Relaxed structures: Fm-3m LiF(100) on P41212 SiO2(100)

9 cells of LiF(100) on 2 of SiO2(100), with [02-1] along [011]; the film is strained by +0.7% and −4.7% in the plane and +1.6% along its normal. The learned potential PET-MAD placed the film on the substrate, for up to three pairs of terminations. DFT then relaxed up to 6 Å on each side of the interface, with the rest of the substrate held and the rest of the film rigid, and the same atoms of each slab alone.

The interface (81 F, 81 Li, 64 O and 32 Si atoms), relaxed in r2SCAN+rVV10:
258
Lattice="4.9536 6.8552 0 -4.9536 6.8552 0 0 0 50.4" pbc="T T F"
O 1.137 3.572 6.714
O 1.137 10.427 6.714
O -4.325 6.293 7.194
O 0.629 6.293 7.194
O -1.914 5.474 7.273
O 3.039 5.474 7.273
Si -3.462 4.84 7.477
Si 1.492 4.84 7.477
Si -0.867 6.593 7.519
Si 4.087 6.593 7.519
O -1.288 8.034 7.985
O 3.665 8.034 7.985
O 1.343 4.765 9.134
O 1.343 11.62 9.134
Si -1.517 8.613 9.51
Si 3.437 8.613 9.51
O -3.047 9.032 9.706
O 1.906 9.032 9.706
O -0.561 3.012 9.793
O -0.561 9.867 9.793
Si 0.978 3.47 10.016
Si 0.978 10.325 10.016
O -1.158 7.317 10.418
O 3.796 7.317 10.418
O 1.174 3.877 11.566
O 1.174 10.733 11.566
Si -0.964 6.855 11.961
Si 3.989 6.855 11.961
O -4.385 6.405 12.171
O 0.569 6.405 12.171
O -1.908 5.591 12.299
O 3.046 5.591 12.299
Si -3.441 5.141 12.509
Si 1.513 5.141 12.509
O -1.302 8.119 12.905
O 3.651 8.119 12.905
O 1.302 4.691 14.043
O 1.302 11.547 14.043
Si -1.513 8.569 14.438
Si 3.441 8.569 14.438
O -3.046 9.019 14.648
O 1.908 9.019 14.648
O -0.569 2.978 14.776
O -0.569 9.833 14.776
Si 0.964 3.428 14.986
Si 0.964 10.283 14.986
O -1.174 7.305 15.382
O 3.779 7.305 15.382
O 1.174 3.877 16.519
O 1.174 10.733 16.519
Si -0.964 6.855 16.915
Si 3.989 6.855 16.915
O -4.385 6.405 17.125
O 0.569 6.405 17.125
O -1.908 5.591 17.253
O 3.046 5.591 17.253
Si -3.441 5.141 17.463
Si 1.513 5.141 17.463
O -1.302 8.119 17.858
O 3.651 8.119 17.858
O 1.302 4.691 18.996
O 1.302 11.547 18.996
Si -1.513 8.569 19.392
Si 3.441 8.569 19.392
O -3.046 9.019 19.602
O 1.908 9.019 19.602
O -0.569 2.978 19.73
O -0.569 9.833 19.73
Si 0.964 3.428 19.94
Si 0.964 10.283 19.94
O -1.167 7.314 20.34
O 3.809 7.272 20.283
O 1.132 3.876 21.487
O 1.196 10.74 21.469
Si 3.988 6.81 21.817
Si -0.938 6.899 21.882
O 3.074 5.509 22.114
O -4.376 6.405 22.086
O 0.606 6.445 22.052
O -1.877 5.623 22.209
Si -3.404 5.156 22.395
Si 1.525 5.164 22.378
O 3.525 8.042 22.729
O -1.272 8.168 22.819
O 1.324 4.772 23.949
O 1.371 11.51 23.927
O -0.64 3.024 24.344
Si 3.486 8.449 24.301
Si -1.496 8.511 24.401
O -3.028 9.107 24.542
O 1.927 8.913 24.585
Si 0.863 3.424 24.676
O -0.539 9.832 24.722
Si 1.013 10.204 24.774
O 4.027 7.379 25.304
O -1.276 7.301 25.368
F 0.763 3.754 26.283
F 1.391 10.726 26.291
Li -2.536 6.456 26.511
Li 3.265 6.438 26.741
Li 0.157 1.025 26.866
Li -0.407 7.383 27.018
F 1.418 7.01 27.343
F 2.903 4.64 27.413
F -2.971 8.047 27.417
F 0.163 12.994 27.446
F -1.42 2.012 27.508
Li 1.077 5.26 27.512
F -0.998 5.543 27.457
Li 1.654 8.793 27.546
F -0.281 9.259 27.549
Li -2.118 9.62 27.535
Li -1.153 3.761 27.555
Li -0.186 11.222 27.552
F 0.995 5.086 29.4
Li -2.66 7.779 29.353
Li 0.185 13.179 29.365
F -1.201 3.68 29.487
Li 2.945 4.788 29.492
Li -0.996 5.602 29.461
Li 1.309 7.034 29.512
F -0.633 7.422 29.522
Li 3.527 8.546 29.457
F 1.596 8.991 29.468
Li -0.357 9.278 29.518
F -2.319 9.718 29.483
F -0.068 11.202 29.484
F 0.425 1.371 29.618
F -2.874 5.895 29.591
F 3.198 6.661 29.559
Li 0.736 3.204 29.73
Li 1.825 10.903 29.74
F 2.916 4.752 31.53
Li 3.225 6.673 31.519
F 1.276 7.044 31.527
Li -0.67 7.427 31.518
F -0.361 9.337 31.534
Li 0.45 1.305 31.559
F 0.725 3.26 31.584
Li -1.201 3.631 31.592
Li 0.999 5.164 31.584
F -0.916 5.521 31.552
Li -2.865 5.947 31.553
F -2.574 7.826 31.575
F 3.468 8.594 31.562
Li 1.562 8.933 31.575
Li -2.282 9.696 31.556
F 1.827 10.852 31.589
Li -0.118 11.254 31.563
F 0.169 13.129 31.583
F 0.45 1.338 33.576
Li 0.726 3.243 33.576
F -1.201 3.624 33.576
Li 2.927 4.766 33.576
F 1.001 5.147 33.576
Li -0.926 5.528 33.576
F -2.852 5.909 33.576
F 3.202 6.67 33.576
Li 1.276 7.051 33.576
F -0.65 7.432 33.576
Li -2.577 7.813 33.576
Li 3.478 8.575 33.576
F 1.551 8.956 33.576
Li -0.375 9.336 33.576
F -2.302 9.717 33.576
Li 1.826 10.86 33.576
F -0.1 11.241 33.576
Li 0.175 13.145 33.576
Li 0.45 1.338 35.59
F 0.726 3.243 35.59
Li -1.201 3.624 35.59
F 2.927 4.766 35.59
Li 1.001 5.147 35.59
F -0.926 5.528 35.59
Li -2.852 5.909 35.59
Li 3.202 6.67 35.59
F 1.276 7.051 35.59
Li -0.65 7.432 35.59
F -2.577 7.813 35.59
F 3.478 8.575 35.59
Li 1.551 8.956 35.59
F -0.375 9.336 35.59
Li -2.302 9.717 35.59
F 1.826 10.86 35.59
Li -0.1 11.241 35.59
F 0.175 13.145 35.59
F 0.45 1.338 37.604
Li 0.726 3.243 37.604
F -1.201 3.624 37.604
Li 2.927 4.766 37.604
F 1.001 5.147 37.604
Li -0.926 5.528 37.604
F -2.852 5.909 37.604
F 3.202 6.67 37.604
Li 1.276 7.051 37.604
F -0.65 7.432 37.604
Li -2.577 7.813 37.604
Li 3.478 8.575 37.604
F 1.551 8.956 37.604
Li -0.375 9.336 37.604
F -2.302 9.717 37.604
Li 1.826 10.86 37.604
F -0.1 11.241 37.604
Li 0.175 13.145 37.604
Li 0.45 1.338 39.618
F 0.726 3.243 39.618
Li -1.201 3.624 39.618
F 2.927 4.766 39.618
Li 1.001 5.147 39.618
F -0.926 5.528 39.618
Li -2.852 5.909 39.618
Li 3.202 6.67 39.618
F 1.276 7.051 39.618
Li -0.65 7.432 39.618
F -2.577 7.813 39.618
F 3.478 8.575 39.618
Li 1.551 8.956 39.618
F -0.375 9.336 39.618
Li -2.302 9.717 39.618
F 1.826 10.86 39.618
Li -0.1 11.241 39.618
F 0.175 13.145 39.618
F 0.452 1.339 41.634
Li 0.73 3.242 41.641
F -1.199 3.624 41.634
Li 2.932 4.766 41.641
F 1.003 5.147 41.634
Li -0.921 5.528 41.641
F -2.85 5.909 41.634
F 3.204 6.671 41.634
Li 1.281 7.051 41.641
F -0.648 7.432 41.634
Li -2.572 7.813 41.641
Li 3.482 8.574 41.641
F 1.553 8.956 41.634
Li -0.371 9.336 41.641
F -2.3 9.717 41.634
Li 1.831 10.859 41.641
F -0.098 11.241 41.634
Li 0.18 13.144 41.641
Li 0.453 1.336 43.6
Li -1.198 3.621 43.6
Li 1.004 5.145 43.6
Li -2.849 5.906 43.6
Li 3.205 6.668 43.6
Li -0.648 7.43 43.6
Li 1.554 8.953 43.6
Li -2.299 9.715 43.6
Li -0.097 11.238 43.6
F 0.728 3.243 43.682
F 2.93 4.767 43.682
F -0.923 5.528 43.682
F 1.279 7.052 43.682
F -2.574 7.813 43.682
F 3.48 8.575 43.682
F -0.372 9.337 43.682
F 1.829 10.86 43.682
F 0.178 13.145 43.682

The strained slab of Fm-3m LiF(100) alone (81 F and 81 Li atoms), relaxed in r2SCAN+rVV10:
162
Lattice="4.9536 6.8552 0 -4.9536 6.8552 0 0 0 30.24" pbc="T T F"
F 0.723 3.241 7.04
F 2.925 4.765 7.04
F -0.928 5.526 7.04
F 1.273 7.05 7.04
F -2.579 7.812 7.04
F 3.475 8.573 7.04
F -0.377 9.335 7.039
F 1.823 10.858 7.04
F 0.172 13.143 7.04
Li 0.448 1.337 7.1
Li -1.203 3.621 7.1
Li 0.998 5.145 7.099
Li -2.854 5.907 7.099
Li 3.201 6.667 7.099
Li -0.651 7.429 7.1
Li 1.548 8.953 7.097
Li -2.304 9.714 7.1
Li -0.102 11.238 7.099
F 0.447 1.338 9.077
Li 0.723 3.241 9.066
F -1.204 3.623 9.077
Li 2.924 4.764 9.066
F 0.998 5.146 9.077
Li -0.929 5.526 9.066
F -2.855 5.908 9.077
F 3.199 6.669 9.077
Li 1.273 7.05 9.067
F -0.653 7.431 9.077
Li -2.58 7.812 9.065
Li 3.474 8.573 9.064
F 1.548 8.954 9.077
Li -0.378 9.335 9.067
F -2.304 9.716 9.077
Li 1.823 10.858 9.064
F -0.103 11.239 9.077
Li 0.171 13.143 9.066
Li 0.447 1.337 11.091
F 0.722 3.242 11.091
Li -1.204 3.623 11.091
F 2.924 4.766 11.092
Li 0.997 5.146 11.092
F -0.929 5.527 11.092
Li -2.856 5.908 11.092
Li 3.198 6.67 11.092
F 1.273 7.051 11.092
Li -0.655 7.431 11.092
F -2.58 7.813 11.092
F 3.474 8.574 11.092
Li 1.548 8.955 11.092
F -0.379 9.336 11.092
Li -2.305 9.716 11.093
F 1.823 10.859 11.092
Li -0.103 11.239 11.091
F 0.172 13.144 11.092
F 0.446 1.339 13.108
Li 0.721 3.243 13.108
F -1.205 3.624 13.108
Li 2.923 4.767 13.108
F 0.997 5.147 13.108
Li -0.93 5.528 13.108
F -2.856 5.909 13.108
F 3.198 6.671 13.108
Li 1.272 7.052 13.108
F -0.655 7.433 13.108
Li -2.581 7.813 13.108
Li 3.474 8.575 13.108
F 1.547 8.956 13.108
Li -0.379 9.337 13.108
F -2.306 9.718 13.108
Li 1.822 10.86 13.108
F -0.104 11.241 13.108
Li 0.171 13.145 13.108
Li 0.446 1.339 15.121
F 0.721 3.243 15.121
Li -1.205 3.624 15.121
F 2.923 4.767 15.121
Li 0.997 5.147 15.121
F -0.93 5.528 15.121
Li -2.856 5.909 15.121
Li 3.198 6.671 15.121
F 1.272 7.052 15.121
Li -0.655 7.433 15.121
F -2.581 7.813 15.121
F 3.474 8.575 15.121
Li 1.547 8.956 15.121
F -0.379 9.337 15.121
Li -2.306 9.718 15.121
F 1.822 10.86 15.121
Li -0.104 11.241 15.121
F 0.171 13.145 15.121
F 0.446 1.339 17.135
Li 0.721 3.243 17.135
F -1.205 3.624 17.135
Li 2.923 4.767 17.135
F 0.997 5.147 17.135
Li -0.93 5.528 17.135
F -2.856 5.909 17.135
F 3.198 6.671 17.135
Li 1.272 7.052 17.135
F -0.655 7.433 17.135
Li -2.581 7.813 17.135
Li 3.474 8.575 17.135
F 1.547 8.956 17.135
Li -0.379 9.337 17.135
F -2.306 9.718 17.135
Li 1.822 10.86 17.135
F -0.104 11.241 17.135
Li 0.171 13.145 17.135
Li 0.446 1.339 19.149
F 0.721 3.243 19.149
Li -1.205 3.624 19.149
F 2.923 4.767 19.149
Li 0.997 5.147 19.149
F -0.93 5.528 19.149
Li -2.856 5.909 19.149
Li 3.198 6.671 19.149
F 1.272 7.052 19.149
Li -0.655 7.433 19.149
F -2.581 7.813 19.149
F 3.474 8.575 19.149
Li 1.547 8.956 19.149
F -0.379 9.337 19.149
Li -2.306 9.718 19.149
F 1.822 10.86 19.149
Li -0.104 11.241 19.149
F 0.171 13.145 19.149
F 0.449 1.339 21.165
Li 0.726 3.243 21.172
F -1.203 3.624 21.165
Li 2.928 4.766 21.172
F 0.999 5.148 21.165
Li -0.925 5.528 21.172
F -2.854 5.91 21.165
F 3.2 6.671 21.165
Li 1.277 7.051 21.172
F -0.652 7.433 21.165
Li -2.576 7.813 21.172
Li 3.478 8.575 21.172
F 1.549 8.956 21.165
Li -0.375 9.336 21.172
F -2.304 9.718 21.165
Li 1.827 10.86 21.172
F -0.102 11.241 21.165
Li 0.176 13.145 21.172
Li 0.449 1.337 23.131
Li -1.202 3.622 23.131
Li 1 5.145 23.131
Li -2.853 5.907 23.131
Li 3.201 6.669 23.131
Li -0.652 7.43 23.131
Li 1.55 8.954 23.131
Li -2.303 9.715 23.131
Li -0.101 11.239 23.131
F 0.724 3.244 23.213
F 2.926 4.767 23.213
F -0.927 5.529 23.213
F 1.275 7.052 23.213
F -2.578 7.814 23.213
F 3.476 8.575 23.213
F -0.376 9.337 23.213
F 1.825 10.861 23.213
F 0.174 13.146 23.213
